Relaxed point defects in BaTiP2O8 (C2/m)

Each is one defect in a periodic cell, named by the atoms that it adds and removes. Nearby atoms may have rearranged, and its site needn't be the most stable one. Unless it was free, the lattice is the bulk crystal's, which may come from another functional.

One O vacancy (Ba8O63P16Ti8, charge +2), loosely relaxed in r2SCAN+rVV10:
95
Lattice="-7.582 0 -7.62 -8.793 0 7.7162 -0.6055 10.4054 7.6681" pbc="T T T"
Ba -8.019 0.001 -3.894
O -6.503 2.781 -2.981
O -10.651 0.004 -2.844
O -3.945 1.278 -1.667
P -7.031 2.637 -1.575
P -11.113 0.001 -1.405
O -7.863 1.343 -1.424
O -7.953 3.843 -1.269
O -7.857 6.602 -1.251
O -12.011 1.228 -1.144
O -5.937 2.603 -0.499
O -9.984 0.001 -0.381
O -10.036 5.18 -0.342
Ti -8.136 0 -0.009
Ti -4.13 2.617 -0.032
Ti -8.207 5.202 0.104
Ti -12.258 2.565 0.221
O -2.251 2.541 0.296
O -10.439 7.863 0.343
O -6.305 -0.001 0.44
O -6.358 5.161 0.534
O -10.449 2.564 0.694
O -0.336 1.265 1.122
O -8.52 9.135 1.169
O -4.335 1.235 1.305
O -8.395 1.368 1.401
P -1.22 2.514 1.439
O -4.391 3.873 1.393
O -4.373 6.364 1.422
O -12.577 6.532 1.443
O -8.546 6.609 1.442
P -5.234 -0.001 1.524
O -8.5 3.873 1.514
O -12.559 4.041 1.472
P -9.408 7.889 1.487
P -5.282 5.125 1.603
P -9.312 2.572 1.721
P -13.468 5.28 1.653
O -12.493 1.258 1.847
P -12.895 -0.001 2.593
O -1.793 2.355 2.825
O -5.758 0 2.943
O -9.98 8.052 2.873
O -5.8 5.101 3.023
O -13.986 5.301 3.074
O -9.785 2.501 3.156
O -6.045 10.401 3.173
Ba -8.322 0.001 3.825
Ba -4.332 2.526 3.892
Ba -8.446 5.174 3.938
Ba -4.431 7.344 3.901
Ba -12.519 7.88 3.937
Ba -12.615 3.055 3.957
Ba -16.637 5.229 3.987
O -7.108 7.621 4.689
O -2.978 5.09 4.774
O -11.162 5.312 4.826
O -6.881 2.674 4.861
O -15.072 7.728 4.905
P -3.874 10.404 5.572
O -4.553 9.126 6.003
P -7.637 7.767 6.095
P -7.497 2.612 6.234
P -3.515 5.1 6.192
P -11.702 5.303 6.243
O -8.468 9.061 6.244
O -2.455 10.402 6.177
O -8.327 1.289 6.302
P -15.685 7.793 6.279
O -8.459 3.806 6.419
O -4.369 3.834 6.407
O -12.635 4.075 6.412
O -4.446 6.329 6.364
O -8.56 6.562 6.402
O -12.554 6.571 6.455
O -12.61 9.174 6.52
O -6.544 7.8 7.172
O -10.642 5.222 7.33
Ti -0.999 10.403 7.327
O -6.536 2.544 7.423
O -14.721 7.86 7.465
Ti -4.736 7.787 7.636
Ti -8.812 5.203 7.774
Ti -12.864 7.84 7.89
O -6.964 5.244 8.205
O -11.055 7.84 8.362
O -4.94 9.17 8.973
O -9.148 3.793 9.11
O -9.002 9.038 9.07
O -9.106 6.532 9.185
P -9.919 7.834 9.39
O -13.098 9.149 9.51
O -10.392 7.905 10.825
O -12.452 10.4 11.686
O -8.929 9.117 13.966

One O vacancy (Ba8O63P16Ti8, charge +1, atomic moments summing to 0.9 μB), loosely relaxed in r2SCAN+rVV10:
95
Lattice="-7.582 0 -7.62 -8.793 0 7.7162 -0.6055 10.4054 7.6681" pbc="T T T"
O -7.88 1.323 -6.369
Ba -8.011 0 -3.884
Ba -7.85 5.213 -3.733
O -6.499 2.75 -2.978
P -3.176 0 -2.123
O -3.882 1.271 -1.669
P -7.019 2.619 -1.567
O -7.859 1.332 -1.405
O -7.945 3.822 -1.272
O -7.85 6.541 -1.258
O -12.015 1.23 -1.164
O -5.913 2.585 -0.504
O -10.035 5.176 -0.343
Ti -0.355 0.001 -0.228
Ti -8.151 -0.001 0.019
Ti -4.091 2.583 -0.043
Ti -8.199 5.189 0.101
Ti -12.281 2.573 0.2
O -2.232 2.531 0.347
O -10.418 7.874 0.394
O -6.352 5.143 0.531
O -10.461 2.566 0.679
O -4.342 1.229 1.321
O -8.483 9.081 1.296
O -8.424 1.359 1.425
O -4.382 3.858 1.387
O -4.369 6.354 1.412
O -12.568 6.546 1.435
P -5.248 -0.001 1.546
P -1.202 2.546 1.502
O -8.501 3.858 1.518
O -12.553 4.05 1.461
O -8.544 6.565 1.454
P -9.388 7.859 1.55
P -5.27 5.106 1.594
P -13.456 5.297 1.642
P -9.337 2.572 1.718
O -12.529 1.254 1.816
O -1.804 2.461 2.886
O -9.99 7.946 2.933
O -5.778 0 2.962
O -5.789 5.093 3.016
O -9.829 2.519 3.148
O -13.975 5.309 3.064
O -6.073 10.403 3.143
Ba -8.422 0 3.895
Ba -4.356 2.535 3.888
Ba -12.621 3.043 3.935
Ba -8.456 5.19 3.937
Ba -4.434 7.361 3.879
Ba -12.543 7.869 3.937
O -11.891 0 3.958
O -7.103 7.653 4.691
O -6.899 2.734 4.838
O -2.969 5.109 4.77
O -11.156 5.296 4.818
O -11.255 10.404 4.817
O -15.087 7.667 4.885
O -2.331 10.403 5.942
O -4.488 9.133 5.999
P -7.623 7.785 6.102
P -7.527 2.634 6.208
P -3.507 5.113 6.187
P -11.695 5.291 6.235
O -8.376 1.367 6.279
P -15.716 7.77 6.254
O -8.463 9.072 6.264
P -11.725 10.404 6.253
O -4.369 3.849 6.392
O -8.452 3.864 6.41
O -12.616 4.056 6.406
O -4.427 6.349 6.358
O -12.555 6.556 6.441
O -8.549 6.582 6.398
O -12.623 9.175 6.505
O -6.517 7.819 7.164
O -10.64 5.228 7.325
O -10.601 10.403 7.282
O -6.533 2.579 7.385
O -14.723 7.825 7.432
Ti -4.695 7.821 7.626
Ti -8.804 5.216 7.769
Ti -12.889 7.833 7.87
O -6.924 10.404 8.129
O -6.956 5.261 8.2
O -11.068 7.837 8.347
O -4.948 9.174 8.991
O -9.148 3.839 9.123
O -9.03 9.046 9.094
O -9.106 6.547 9.185
P -9.943 7.832 9.386
O -13.133 9.149 9.484
P -13.518 10.404 10.252
O -10.434 7.885 10.817
O -8.983 9.038 13.943

One Ba vacancy (Ba7O64P16Ti8, charge -2), loosely relaxed in r2SCAN+rVV10:
95
Lattice="-7.582 0 -7.62 -8.793 0 7.7162 -0.6055 10.4054 7.6681" pbc="T T T"
O -7.952 1.376 -6.143
Ba -7.883 5.19 -3.786
O -10.827 -0.001 -3.063
O -6.376 2.83 -2.957
P -11.162 0 -1.604
P -6.965 2.646 -1.59
P -2.858 -0.001 -1.523
O -3.761 1.247 -1.357
O -7.811 1.376 -1.437
O -7.876 6.562 -1.351
O -12.024 1.252 -1.3
O -7.912 3.85 -1.318
O -5.913 2.623 -0.47
O -1.843 0 -0.39
O -10.025 5.213 -0.428
Ti -4.092 2.599 0.021
Ti -8.186 5.201 0.045
Ti -12.281 2.605 0.069
Ti -8.218 10.403 0.256
O -10.444 2.618 0.512
O -2.272 2.621 0.514
O -6.347 5.19 0.517
O -10.458 7.78 0.562
O -8.49 1.325 1.338
O -4.426 1.249 1.4
O -12.536 1.252 1.436
O -8.496 3.842 1.44
O -4.397 3.947 1.413
O -4.404 6.446 1.425
O -8.459 6.553 1.408
O -12.593 3.957 1.475
O -12.585 6.456 1.459
O -8.559 9.028 1.526
P -9.361 2.563 1.597
P -1.218 2.645 1.632
P -5.288 5.191 1.619
P -13.477 5.212 1.668
P -9.406 7.757 1.681
O -9.91 2.525 3.008
O -1.804 2.83 3
O -5.839 5.174 3.023
O -9.992 7.572 3.049
O -14.029 5.231 3.071
O -5.543 10.401 3.152
Ba -4.374 2.56 3.85
Ba -8.49 0 3.881
Ba -12.6 2.556 3.911
Ba -8.488 5.212 3.878
Ba -12.56 7.843 3.892
Ba -4.417 7.845 3.864
O -7.066 2.528 4.747
O -11.135 5.169 4.733
O -2.949 5.226 4.686
O -6.985 7.57 4.709
O -11.066 0.002 4.803
O -15.253 7.877 4.796
P -11.688 5.189 6.136
P -3.501 5.212 6.089
P -7.571 7.755 6.077
P -7.616 2.563 6.158
P -15.803 7.84 6.207
O -8.416 9.027 6.231
O -8.482 3.842 6.317
O -12.579 3.946 6.344
O -4.388 3.96 6.285
O -12.571 6.445 6.329
O -4.39 6.458 6.294
O -8.519 6.553 6.35
O -4.364 9.156 6.308
O -8.486 1.325 6.417
O -12.628 9.151 6.366
O -10.598 10.403 7.046
O -6.534 2.617 7.244
O -10.63 5.189 7.239
O -6.517 7.78 7.195
O -14.72 7.784 7.291
Ti -8.759 10.404 7.5
Ti -8.792 5.201 7.713
Ti -12.884 7.798 7.735
Ti -4.697 7.804 7.688
O -6.946 10.402 8.099
O -6.953 5.212 8.185
O -11.048 7.783 8.178
O -15.171 10.402 8.428
O -9.097 9.078 9.007
O -9.066 3.852 9.075
O -9.1 6.561 9.109
O -13.139 9.151 9.102
O -5.029 9.156 9.069
P -5.931 10.404 9.232
P -9.967 7.839 9.265
P -14.002 10.403 9.409
O -6.516 10.404 10.623
O -10.519 7.876 10.675
O -9.091 9.078 14.087

One Ti vacancy (Ba8O64P16Ti7, charge -4), loosely relaxed in r2SCAN+rVV10:
95
Lattice="-7.582 0 -7.62 -8.793 0 7.7162 -0.6055 10.4054 7.6681" pbc="T T T"
O -7.899 1.492 -5.835
O -5.078 0 -4.647
Ba -7.688 0.002 -3.821
Ba -7.882 5.206 -3.782
O -10.478 0.001 -3
O -6.382 2.594 -2.895
P -11.051 0.001 -1.605
P -2.848 0.002 -1.477
P -6.962 2.603 -1.496
O -11.931 1.255 -1.406
O -3.836 1.246 -1.309
O -7.84 1.339 -1.326
O -7.885 3.825 -1.341
O -7.854 6.472 -1.334
O -10.003 0.001 -0.488
O -1.801 0.001 -0.468
O -5.935 2.618 -0.375
O -10.028 5.218 -0.429
Ti -8.187 0 0.046
Ti -12.333 2.558 0.039
Ti -8.186 5.231 0.047
Ti -4.04 2.557 0.054
O -10.439 2.618 0.47
O -6.345 5.216 0.523
O -14.573 0 0.56
O -6.37 0 0.579
O -2.28 2.588 0.618
O -10.467 7.818 0.665
O -12.54 1.245 1.401
O -8.531 1.34 1.417
O -8.49 3.826 1.437
O -12.588 3.911 1.437
O -4.398 3.991 1.429
O -8.518 6.476 1.425
O -4.398 6.495 1.387
O -4.443 1.254 1.498
O -12.587 6.414 1.473
P -13.526 -0.001 1.568
P -9.411 2.603 1.589
P -5.275 5.241 1.61
P -5.323 0 1.696
P -1.201 2.671 1.737
P -13.465 5.165 1.657
P -9.392 7.732 1.787
O -8.511 8.915 1.841
O -9.99 2.591 2.989
O -5.818 5.287 3.019
O -5.895 0.001 3.091
O -1.867 3.008 3.069
O -14.009 5.122 3.066
O -10.061 7.392 3.116
Ba -12.582 2.494 3.905
Ba -4.392 2.706 3.858
Ba -8.492 5.208 3.876
Ba -12.586 7.697 3.902
Ba -4.395 7.911 3.854
O -6.921 3.017 4.645
O -11.296 0.001 4.738
O -11.16 5.118 4.741
O -2.97 5.284 4.694
O -15.112 7.397 4.69
O -6.988 7.813 4.77
O -8.466 1.489 5.918
P -7.587 2.672 5.974
P -15.778 7.732 6.022
P -11.704 5.165 6.149
P -3.514 5.24 6.102
P -7.568 7.802 6.169
O -8.463 3.928 6.334
O -4.393 3.992 6.285
O -12.582 6.414 6.331
O -4.391 6.495 6.321
O -8.489 6.579 6.324
O -8.447 9.065 6.341
O -12.536 9.152 6.262
O -12.581 3.911 6.372
O -4.438 9.16 6.358
O -6.512 2.589 7.096
O -14.699 7.818 7.142
O -10.635 5.189 7.237
O -6.54 7.788 7.289
Ti -8.794 5.175 7.713
Ti -12.94 7.849 7.705
Ti -4.645 7.848 7.721
O -11.045 7.788 8.134
O -6.952 5.187 8.189
O -9.127 3.933 9.095
O -9.097 6.579 9.103
O -9.138 9.064 9.084
O -13.145 9.16 9.069
O -5.049 9.151 9.165
P -10.019 7.802 9.256
O -10.599 7.813 10.654
Ba -9.294 10.4 11.577
O -9.08 8.912 13.592

One P vacancy (Ba8O64P15Ti8, charge -5), loosely relaxed in r2SCAN+rVV10:
95
Lattice="-7.582 0 -7.62 -8.793 0 7.7162 -0.6055 10.4054 7.6681" pbc="T T T"
O -7.831 1.401 -6.167
Ba -7.688 -0.001 -3.827
O -6.542 2.824 -2.992
P -11.109 0 -1.625
P -7.011 2.661 -1.569
P -2.826 0.001 -1.439
O -11.946 1.267 -1.402
O -7.825 1.362 -1.405
O -3.761 1.235 -1.284
O -7.961 3.842 -1.277
O -7.893 6.538 -1.343
O -9.973 0 -0.575
O -5.905 2.655 -0.519
O -10.035 5.26 -0.426
O -1.837 0.001 -0.334
Ti -8.186 0.001 -0.018
Ti -4.05 2.621 -0.022
Ti -16.127 0 0.131
Ti -8.222 5.222 0.067
Ti -12.312 2.431 0.217
O -14.516 0 0.398
O -10.37 2.714 0.447
O -6.348 0.001 0.48
O -2.251 2.591 0.547
O -6.376 5.199 0.517
O -10.439 7.814 0.597
O -4.351 4.006 1.333
O -12.331 1.313 1.443
O -4.445 1.271 1.433
O -8.482 1.354 1.354
O -12.54 6.4 1.382
O -8.468 3.859 1.487
O -8.515 6.526 1.483
O -4.511 6.495 1.538
O -8.436 9.005 1.501
P -5.31 0.002 1.606
P -9.386 2.606 1.587
P -1.176 2.592 1.638
O -12.7 3.911 1.583
P -5.306 5.199 1.617
P -13.495 5.206 1.664
P -9.364 7.813 1.687
O -5.908 0.003 2.997
O -9.918 2.521 2.999
O -1.754 2.636 3.034
O -5.888 4.999 3.001
O -14.076 5.405 3.048
O -9.941 7.77 3.083
Ba -12.825 2.093 3.815
Ba -4.64 8.314 3.774
Ba -8.57 0.001 3.866
Ba -4.403 2.676 3.887
Ba -8.494 5.153 3.902
Ba -12.59 7.731 3.937
O -5.923 10.404 3.949
O -11.194 10.404 4.623
O -7.085 2.652 4.685
O -2.879 5.131 4.69
O -11.068 5.279 4.739
O -7.147 7.581 4.677
O -15.27 7.753 4.734
O -11.075 0.001 4.859
P -7.613 2.6 6.111
P -11.699 5.197 6.114
P -3.51 5.211 6.065
P -7.615 7.746 6.1
O -12.484 3.857 6.241
O -4.295 6.55 6.196
P -15.798 7.806 6.16
O -8.54 1.381 6.251
O -8.502 3.868 6.325
O -4.451 4.047 6.287
O -12.64 6.36 6.337
O -8.429 9.045 6.263
O -12.552 9.139 6.268
O -8.567 6.565 6.392
O -4.368 9.174 6.386
O -6.567 2.599 7.192
O -10.642 5.146 7.242
O -14.752 7.807 7.241
O -6.511 7.752 7.151
Ti -4.656 7.787 7.648
Ti -8.829 5.185 7.735
Ti -12.914 7.974 7.887
O -10.972 7.691 8.116
O -6.982 5.206 8.184
O -9.087 9.053 9.023
O -12.932 9.09 9.113
O -5.051 9.137 9.104
O -9.121 3.88 9.151
O -9.072 6.548 9.155
P -9.99 7.801 9.256
O -10.523 7.885 10.667
Ba -9.1 5.253 11.57
O -9.144 9.024 13.92

One P vacancy (Ba8O64P15Ti8, charge -4, atomic moments summing to 0.8 μB), loosely relaxed in r2SCAN+rVV10:
95
Lattice="-7.582 0 -7.62 -8.793 0 7.7162 -0.6055 10.4054 7.6681" pbc="T T T"
O -7.836 1.391 -6.175
Ba -7.915 0.001 -3.844
O -5.264 0 -3.84
O -10.581 -0.001 -3.01
O -6.476 2.774 -2.981
P -11.112 0 -1.588
P -6.989 2.644 -1.568
P -2.85 0.001 -1.476
O -11.952 1.263 -1.375
O -7.811 1.345 -1.418
O -3.798 1.234 -1.335
O -7.939 3.833 -1.303
O -7.9 6.533 -1.345
O -9.97 0 -0.548
O -5.912 2.64 -0.489
O -1.863 0.002 -0.369
O -10.031 5.238 -0.434
Ti -8.178 0 -0.003
Ti -4.056 2.606 -0.012
Ti -16.136 0 0.112
Ti -8.22 5.214 0.056
Ti -12.334 2.425 0.236
O -14.526 0.001 0.398
O -6.342 0.001 0.493
O -2.252 2.588 0.533
O -10.387 2.683 0.462
O -6.376 5.196 0.521
O -10.439 7.819 0.582
O -4.366 3.977 1.347
O -4.425 1.263 1.433
O -8.474 1.356 1.361
O -12.553 6.43 1.395
O -12.408 1.347 1.505
O -8.476 3.856 1.475
O -8.525 6.526 1.478
O -4.479 6.462 1.521
O -8.441 9.015 1.493
P -5.297 0.001 1.613
P -9.386 2.602 1.586
P -1.177 2.589 1.624
O -12.666 3.944 1.566
P -5.304 5.185 1.616
P -13.491 5.221 1.663
P -9.364 7.817 1.673
O -5.886 0.002 3.007
O -9.915 2.53 3.004
O -1.753 2.602 3.026
O -5.875 5.023 3.01
O -14.061 5.382 3.057
O -9.939 7.804 3.075
Ba -12.647 2.331 3.841
Ba -4.459 8.075 3.796
Ba -8.556 0.001 3.869
Ba -4.424 2.67 3.896
Ba -8.48 5.163 3.896
Ba -12.612 7.736 3.945
O -7.086 2.662 4.685
O -11.094 5.237 4.731
O -2.906 5.172 4.682
O -7.081 7.63 4.687
O -15.273 7.744 4.734
O -11.102 0.001 4.819
P -7.617 2.606 6.109
P -11.706 5.205 6.12
P -3.518 5.203 6.071
P -7.594 7.762 6.1
O -8.544 1.386 6.244
O -4.311 6.537 6.226
P -15.804 7.8 6.159
O -8.415 9.061 6.249
O -12.5 3.871 6.273
O -8.507 3.873 6.323
O -4.447 4.03 6.281
O -12.636 6.377 6.332
O -12.559 9.143 6.294
O -4.404 9.174 6.335
O -8.545 6.573 6.365
O -6.575 2.605 7.195
O -10.637 5.168 7.235
O -14.762 7.801 7.245
O -6.517 7.766 7.179
Ti -8.826 5.192 7.724
Ti -4.662 7.801 7.658
Ti -12.939 7.981 7.908
O -10.992 7.722 8.13
O -6.981 5.209 8.188
O -9.08 9.05 9.029
O -9.13 3.881 9.146
O -9.08 6.55 9.143
O -5.031 9.144 9.102
O -13.009 9.06 9.177
P -9.991 7.803 9.254
O -10.519 7.875 10.672
Ba -9.085 5.242 11.564
O -9.149 9.02 13.913

One interstitial Ba atom (Ba9O64P16Ti8, charge +2), relaxed in r2SCAN+rVV10:
97
Lattice="-7.582 0 -7.62 -8.793 0 7.7162 -0.6055 10.4054 7.6681" pbc="T T T"
O -7.956 1.301 -6.245
Ba -7.917 5.106 -3.794
O -10.528 0.022 -2.871
O -6.47 2.629 -2.931
P -6.997 2.599 -1.517
O -3.903 1.24 -1.369
O -7.856 6.499 -1.409
O -7.843 1.31 -1.326
O -7.938 3.803 -1.31
O -11.976 1.218 -1.227
O -5.946 2.605 -0.414
O -10.02 5.183 -0.422
Ti -4.102 2.607 0.032
Ti -8.176 5.21 0.023
Ti -12.335 2.618 0.089
O -2.265 2.623 0.461
O -6.351 5.166 0.495
O -10.439 7.746 0.482
O -10.494 2.512 0.679
O -4.304 1.246 1.415
O -4.393 6.407 1.394
O -8.443 6.576 1.38
O -8.565 9.071 1.42
O -12.801 1.242 1.507
O -8.455 1.357 1.471
O -8.502 3.886 1.458
O -4.429 3.913 1.453
O -12.589 3.967 1.465
O -12.597 6.463 1.474
P -1.202 2.591 1.559
P -5.308 5.171 1.609
P -9.391 7.779 1.595
P -9.335 2.633 1.684
P -13.487 5.217 1.664
O -1.732 2.637 2.973
O -5.869 5.226 3.011
O -9.937 7.729 3.003
O -6.071 10.346 2.976
O -9.871 2.574 3.105
O -14.032 5.198 3.074
Ba -4.308 2.6 3.889
Ba -8.527 5.268 3.873
Ba -4.559 7.599 3.884
Ba -12.515 7.762 3.916
Ba -8.586 10.386 3.873
Ba -12.715 2.783 3.958
O -11.268 0.042 4.719
O -2.998 5.154 4.695
O -7.104 7.745 4.724
O -6.985 2.514 4.757
O -11.179 5.18 4.752
O -15.193 7.861 4.786
P -7.609 2.597 6.133
P -3.508 5.165 6.116
P -7.608 7.776 6.146
P -3.631 10.4 6.077
P -11.693 5.198 6.172
P -15.8 7.78 6.169
O -4.466 9.117 6.245
P -11.671 10.395 6.202
O -8.545 1.379 6.332
O -8.457 3.88 6.262
O -4.384 3.904 6.335
O -4.427 6.392 6.315
O -8.457 9.061 6.347
O -12.617 3.977 6.391
O -12.565 6.464 6.361
O -8.541 6.57 6.37
O -12.551 9.138 6.398
O -2.539 10.393 7.146
O -6.536 7.779 7.228
O -6.573 2.61 7.26
O -10.625 5.19 7.256
O -14.749 7.77 7.282
O -10.588 10.392 7.296
Ti -0.745 10.391 7.63
Ti -8.781 5.163 7.699
Ti -12.927 7.753 7.734
Ti -4.69 7.767 7.673
Ti -8.669 10.39 7.702
O -15.257 10.39 8.114
O -6.96 5.213 8.182
O -11.088 7.857 8.32
O -6.905 10.386 8.305
O -4.881 9.142 9.04
O -9.051 3.795 9.052
O -9.112 6.487 9.138
O -9.062 9.017 9.142
O -13.38 9.139 9.133
P -9.947 7.742 9.346
P -14.326 10.382 9.294
P -5.739 10.383 9.305
Ba -11.285 10.393 9.951
O -10.509 7.808 10.757
O -6.165 10.354 10.756
Ba -8.464 10.399 11.765
O -9.15 9 13.996

One interstitial Ti atom (Ba8O64P16Ti9, charge +4), loosely relaxed in r2SCAN+rVV10:
97
Lattice="-7.582 0 -7.62 -8.793 0 7.7162 -0.6055 10.4054 7.6681" pbc="T T T"
O -7.904 1.318 -6.355
Ba -7.833 5.102 -3.676
O -6.532 2.844 -2.909
O -7.813 1.284 -1.477
O -3.81 1.26 -1.531
P -7.021 2.613 -1.499
O -12.029 1.209 -1.166
O -7.894 6.484 -1.228
O -8.008 3.732 -1.099
O -5.905 2.545 -0.464
O -10.072 5.171 -0.336
Ti -4.078 2.608 0.006
Ti -12.293 2.686 0.026
Ti -8.255 5.182 0.164
O -2.229 2.611 0.39
O -10.418 7.76 0.435
O -10.459 2.512 0.485
O -6.452 5.057 0.678
O -8.222 1.445 1.205
O -4.247 1.225 1.333
O -8.515 9.057 1.312
O -4.386 3.883 1.424
O -12.611 3.993 1.435
O -4.421 6.379 1.383
P -9.368 2.394 1.523
P -1.216 2.56 1.534
O -12.574 6.489 1.469
O -8.515 6.548 1.501
P -9.407 7.814 1.582
O -12.527 1.151 1.708
P -5.285 5.114 1.661
P -13.474 5.259 1.708
O -8.835 3.774 1.836
O -10.061 1.586 2.739
O -1.782 2.457 2.927
O -9.975 7.916 2.974
O -6.099 10.38 3.009
O -5.739 5.133 3.102
O -13.932 5.244 3.147
Ba -8.704 10.384 3.788
Ba -4.321 2.542 3.872
Ba -4.676 7.488 3.898
Ba -12.508 7.83 3.917
Ba -12.859 2.895 3.953
Ba -8.436 5.278 4.002
O -2.908 5.238 4.742
O -7.033 2.711 4.782
O -11.094 5.127 4.791
O -7.141 7.543 4.753
O -15.22 7.664 4.83
O -11.135 10.395 4.935
P -3.626 10.389 5.933
P -3.484 5.191 6.133
O -4.416 9.113 6.136
P -7.591 2.66 6.186
P -11.67 5.181 6.182
P -15.776 7.714 6.235
P -7.629 7.763 6.165
O -8.428 9.088 6.197
O -8.418 1.36 6.302
O -4.364 3.905 6.268
O -4.45 6.376 6.332
O -12.546 6.469 6.313
P -11.692 10.391 6.332
O -8.507 3.886 6.439
O -12.638 3.999 6.386
O -12.63 9.164 6.498
O -8.61 6.639 6.563
O -2.371 10.389 6.767
O -6.512 7.829 7.199
O -6.546 2.645 7.308
O -10.677 5.204 7.334
O -14.729 7.729 7.355
O -10.641 10.392 7.47
Ti -8.618 10.391 7.584
Ti -12.892 7.687 7.693
Ti -4.685 7.764 7.672
Ti -8.859 5.194 7.83
O -11.058 7.864 8.15
O -15.075 10.39 8.15
O -6.829 10.389 8.141
O -7.056 5.314 8.339
O -8.832 8.943 8.885
O -4.85 9.149 8.996
O -9.119 3.829 9.169
P -9.972 7.981 9.192
P -5.729 10.388 9.202
O -13.128 9.221 9.368
P -14.237 10.387 9.386
O -9.433 6.602 9.497
Ti -11.705 10.388 10.269
O -10.671 8.78 10.411
O -6.2 10.385 10.643
Ba -8.498 10.386 11.681
O -12.068 10.39 12.06
O -9.026 9.009 13.973
Ti -9.424 10.389 15.293

One interstitial Ti atom (Ba8O64P16Ti9, charge +3, atomic moments summing to 0.9 μB), loosely relaxed in r2SCAN+rVV10:
97
Lattice="-7.582 0 -7.62 -8.793 0 7.7162 -0.6055 10.4054 7.6681" pbc="T T T"
O -7.889 1.324 -6.331
Ba -7.827 5.106 -3.665
O -6.52 2.807 -2.908
O -3.785 1.253 -1.503
P -7.018 2.602 -1.495
O -7.824 1.283 -1.445
O -12.017 1.216 -1.218
O -7.899 6.485 -1.227
O -7.992 3.74 -1.115
O -5.907 2.54 -0.455
O -10.071 5.178 -0.348
Ti -4.071 2.592 -0.002
Ti -12.29 2.658 0.029
Ti -8.261 5.166 0.174
O -2.232 2.605 0.418
O -10.451 2.53 0.464
O -10.419 7.768 0.463
O -6.444 5.071 0.667
O -4.276 1.226 1.349
O -8.287 1.426 1.261
O -8.497 9.05 1.337
O -4.387 3.89 1.416
O -12.605 3.987 1.423
O -4.416 6.387 1.373
O -12.574 6.485 1.461
O -8.516 6.545 1.509
O -12.544 1.178 1.609
P -9.408 2.429 1.564
P -1.21 2.557 1.554
P -9.398 7.816 1.601
P -5.279 5.125 1.653
P -13.466 5.25 1.701
O -8.803 3.813 1.766
O -10.115 1.788 2.815
O -1.775 2.46 2.949
O -9.964 7.912 2.996
O -6.043 10.384 2.985
O -13.92 5.222 3.144
O -5.733 5.155 3.096
Ba -8.645 10.388 3.798
Ba -4.335 2.546 3.86
Ba -12.8 2.818 3.938
Ba -4.614 7.558 3.887
Ba -12.524 7.829 3.906
Ba -8.431 5.265 3.999
O -2.911 5.236 4.734
O -7.055 2.711 4.766
O -11.096 5.133 4.783
O -7.131 7.57 4.759
O -15.244 7.663 4.814
O -11.112 10.393 4.901
P -3.572 10.39 5.927
P -3.49 5.191 6.124
P -7.605 2.654 6.175
P -11.677 5.182 6.174
P -15.792 7.718 6.224
P -7.626 7.773 6.173
O -8.434 9.09 6.227
O -4.391 9.123 6.163
O -8.441 1.361 6.299
O -4.37 3.913 6.265
O -4.443 6.39 6.324
O -12.553 6.463 6.312
P -11.69 10.391 6.289
O -8.507 3.886 6.438
O -12.632 3.985 6.375
O -12.621 9.158 6.448
O -8.596 6.631 6.551
O -2.391 10.39 6.881
O -6.513 7.834 7.211
O -6.543 2.635 7.28
O -10.676 5.195 7.322
O -14.728 7.738 7.327
O -10.657 10.39 7.44
Ti -8.661 10.392 7.633
Ti -12.893 7.717 7.697
Ti -4.677 7.784 7.665
Ti -8.865 5.205 7.839
O -11.053 7.845 8.13
O -15.098 10.39 8.138
O -6.865 10.389 8.177
O -7.05 5.301 8.335
O -8.893 8.953 8.933
O -4.879 9.15 9.015
O -9.122 3.829 9.178
P -10.012 7.946 9.233
P -5.758 10.39 9.23
O -13.147 9.197 9.273
P -14.207 10.389 9.345
O -9.405 6.562 9.433
Ti -11.665 10.389 10.205
O -10.722 8.583 10.483
O -6.234 10.388 10.671
Ba -8.564 10.389 11.652
O -11.921 10.39 12.135
O -9.047 9.011 13.969
Ti -9.429 10.39 15.306
